Relaxed structures: R-3m KLuS2(10-14) on Fm-3m PbSe(110)

3 cells of KLuS2(10-14) on 4 of PbSe(110), with [20-2-1] along [1-10]; the film is strained by +4.3% and +1.6% in the plane and −0.9% along its normal. The learned potential PET-MAD placed the film on the substrate, for up to three pairs of terminations. DFT then relaxed up to 6 Å on each side of the interface, with the rest of the substrate held and the rest of the film rigid, and the same atoms of each slab alone.

The interface (21 K, 21 Lu, 44 Pb, 42 S and 44 Se atoms), relaxed in r2SCAN+rVV10:
172
Lattice="8.6904 0 0 0 12.2901 0 0 0 56" pbc="T T F"
Pb 0.002 0.197 7.092
Pb 4.347 0.197 7.092
Se 4.342 2.986 7.055
Se 8.687 2.986 7.055
Pb 0.002 6.342 7.092
Pb 4.347 6.342 7.092
Se 4.342 9.132 7.055
Se 8.687 9.132 7.055
Pb 2.17 3.083 8.998
Pb 6.515 3.083 8.998
Se 2.174 6.138 9.023
Se 6.519 6.138 9.023
Pb 2.17 9.228 8.998
Pb 6.515 9.228 8.998
Se 2.174 12.283 9.023
Se 6.519 12.283 9.023
Pb 0.001 0.026 11.406
Pb 4.347 0.026 11.406
Se 0.002 3.039 11.407
Se 4.347 3.039 11.407
Pb 0.001 6.171 11.406
Pb 4.347 6.171 11.406
Se 0.002 9.184 11.407
Se 4.347 9.184 11.407
Se 2.173 0 13.488
Se 6.518 0 13.488
Pb 2.173 3.072 13.488
Pb 6.518 3.072 13.488
Se 2.173 6.145 13.488
Se 6.518 6.145 13.488
Pb 2.173 9.217 13.488
Pb 6.518 9.217 13.488
Pb 0 0 15.661
Pb 4.345 0 15.661
Se 0 3.072 15.661
Se 4.345 3.072 15.661
Pb 0 6.145 15.661
Pb 4.345 6.145 15.661
Se 0 9.217 15.661
Se 4.345 9.217 15.661
Se 2.173 0 17.834
Se 6.518 0 17.834
Pb 2.173 3.072 17.834
Pb 6.518 3.072 17.834
Se 2.173 6.145 17.834
Se 6.518 6.145 17.834
Pb 2.173 9.217 17.834
Pb 6.518 9.217 17.834
Pb 0 0 20.006
Pb 4.345 0 20.006
Se 0 3.072 20.006
Se 4.345 3.072 20.006
Pb 0 6.145 20.006
Pb 4.345 6.145 20.006
Se 0 9.217 20.006
Se 4.345 9.217 20.006
Se 2.173 0 22.179
Se 6.518 0 22.179
Pb 2.173 3.072 22.179
Pb 6.518 3.072 22.179
Se 2.173 6.145 22.179
Se 6.518 6.145 22.179
Pb 2.173 9.217 22.179
Pb 6.518 9.217 22.179
Pb 4.341 6.128 24.234
Se 0.002 3.053 24.258
Se 4.346 3.103 24.308
Pb 8.65 6.173 24.272
Se 0.013 9.174 24.272
Se 4.363 9.212 24.337
Pb 4.343 12.216 24.313
Pb 8.603 12.285 24.305
Se 6.476 12.254 26.517
Pb 2.144 3.026 26.557
Pb 6.453 2.966 26.568
Se 2.15 12.283 26.588
Se 2.056 6.12 26.652
Se 6.56 6.09 26.718
Pb 6.523 9.249 26.696
Pb 2.119 9.253 26.715
Se 4.324 3.003 28.486
Pb 4.197 6.177 28.474
Se 4.361 9.111 28.554
Pb 8.611 12.268 28.645
Pb 4.041 0.12 28.678
Se 0.002 3.032 28.67
Pb 8.655 5.838 28.686
Se 0.038 9.426 28.798
S 2.156 0.214 30.968
S 2.28 4.452 31.43
K 4.968 2.419 31.515
Lu 0.522 2.471 31.531
K 4.975 10.318 31.482
S 2.325 8.36 31.603
Lu 0.543 10.255 31.606
S 7.419 0.221 31.656
K 4.897 6.446 31.734
S 7.405 4.46 31.82
S 7.402 8.323 31.89
Lu 0.617 6.424 31.962
S 0.509 2.277 34.196
K 3.046 0.23 34.305
S 0.504 10.498 34.255
Lu 7.391 0.234 34.397
K 3.047 4.318 34.472
Lu 7.363 4.316 34.489
S 0.502 6.369 34.48
K 3.05 8.462 34.543
Lu 7.358 8.453 34.512
S 5.568 2.277 34.628
S 5.564 10.493 34.633
S 5.562 6.378 34.688
S 7.402 0.226 37.148
S 7.402 4.323 37.148
S 7.402 8.419 37.148
K 1.221 2.294 37.332
Lu 5.566 2.295 37.332
K 1.221 6.391 37.332
Lu 5.566 6.392 37.332
K 1.221 10.487 37.332
Lu 5.566 10.488 37.332
S 3.732 0.268 37.517
S 3.732 4.364 37.517
S 3.732 8.461 37.517
S 5.569 2.275 40.008
S 5.569 6.371 40.008
S 5.569 10.468 40.008
Lu 3.733 0.247 40.191
K 8.078 0.245 40.192
Lu 3.733 4.343 40.191
K 8.078 4.342 40.192
Lu 3.733 8.44 40.191
K 8.078 8.439 40.192
S 1.899 2.316 40.376
S 1.899 6.413 40.376
S 1.899 10.509 40.376
S 3.737 0.226 42.868
S 3.737 4.323 42.868
S 3.737 8.419 42.868
Lu 1.901 2.295 43.051
K 6.245 2.294 43.051
Lu 1.901 6.392 43.051
K 6.245 6.391 43.051
Lu 1.901 10.488 43.051
K 6.245 10.487 43.051
S 0.066 0.268 43.236
S 0.066 4.364 43.236
S 0.066 8.461 43.236
S 1.909 2.304 45.754
S 1.909 6.4 45.754
S 1.909 10.497 45.754
Lu 0.108 0.254 45.93
K 4.379 0.254 45.93
Lu 0.108 4.351 45.93
K 4.379 4.351 45.93
Lu 0.108 8.447 45.93
K 4.379 8.448 45.93
S 6.933 2.305 45.99
S 6.933 6.401 45.99
S 6.933 10.498 45.99
Lu 6.801 2.305 48.545
Lu 6.801 6.402 48.545
Lu 6.801 10.498 48.545
S 8.675 0.256 48.597
S 8.675 4.353 48.597
S 8.675 8.449 48.597
S 5.133 0.255 48.943
K 2.541 2.305 48.936
S 5.133 4.352 48.943
K 2.541 6.401 48.936
S 5.133 8.448 48.943
K 2.541 10.498 48.936

The strained slab of R-3m KLuS2(10-14) alone (21 K, 21 Lu and 42 S atoms), relaxed in r2SCAN+rVV10:
84
Lattice="8.6904 0 0 0 12.2901 0 0 0 30.72" pbc="T T F"
S 2.293 0.225 6.615
K 4.908 2.276 6.599
S 2.293 4.322 6.615
K 4.909 6.369 6.601
S 2.292 8.418 6.614
K 4.908 10.466 6.598
S 7.467 0.225 6.961
Lu 0.631 2.274 7.018
S 7.468 4.321 6.96
Lu 0.63 6.371 7.018
S 7.467 8.418 6.961
Lu 0.63 10.467 7.018
K 3.07 0.229 9.632
Lu 7.34 0.225 9.633
S 0.503 2.274 9.56
K 3.065 4.325 9.632
Lu 7.341 4.321 9.633
S 0.503 6.37 9.559
K 3.066 8.421 9.63
Lu 7.34 8.418 9.633
S 0.503 10.467 9.559
S 5.556 2.275 9.802
S 5.556 6.372 9.803
S 5.556 10.468 9.802
S 7.386 0.215 12.319
S 7.386 4.312 12.319
S 7.386 8.409 12.319
K 1.204 2.283 12.503
Lu 5.55 2.284 12.503
K 1.204 6.38 12.503
Lu 5.55 6.381 12.503
K 1.204 10.476 12.503
Lu 5.55 10.477 12.503
S 3.715 0.257 12.688
S 3.715 4.354 12.688
S 3.715 8.45 12.688
S 5.553 2.264 15.179
S 5.553 6.36 15.179
S 5.553 10.457 15.179
Lu 3.717 0.236 15.363
K 8.062 0.235 15.363
Lu 3.717 4.332 15.363
K 8.062 4.331 15.363
Lu 3.717 8.429 15.363
K 8.062 8.428 15.363
S 1.883 2.305 15.548
S 1.883 6.402 15.548
S 1.883 10.499 15.548
S 3.72 0.215 18.039
S 3.72 4.312 18.039
S 3.72 8.409 18.039
Lu 1.884 2.284 18.223
K 6.229 2.283 18.223
Lu 1.884 6.381 18.223
K 6.229 6.38 18.223
Lu 1.884 10.477 18.223
K 6.229 10.476 18.223
S 0.05 0.257 18.408
S 0.05 4.354 18.408
S 0.05 8.45 18.408
S 1.893 2.293 20.925
S 1.893 6.39 20.925
S 1.893 10.486 20.925
Lu 0.092 0.243 21.101
K 4.362 0.244 21.101
Lu 0.092 4.34 21.101
K 4.362 4.34 21.101
Lu 0.092 8.436 21.101
K 4.362 8.437 21.101
S 6.916 2.294 21.162
S 6.916 6.391 21.162
S 6.916 10.487 21.162
Lu 6.784 2.294 23.717
Lu 6.784 6.391 23.717
Lu 6.784 10.488 23.717
S 8.659 0.245 23.768
S 8.659 4.342 23.768
S 8.659 8.439 23.768
S 5.117 0.244 24.114
K 2.524 2.294 24.107
S 5.117 4.341 24.114
K 2.524 6.391 24.107
S 5.117 8.438 24.114
K 2.524 10.487 24.107
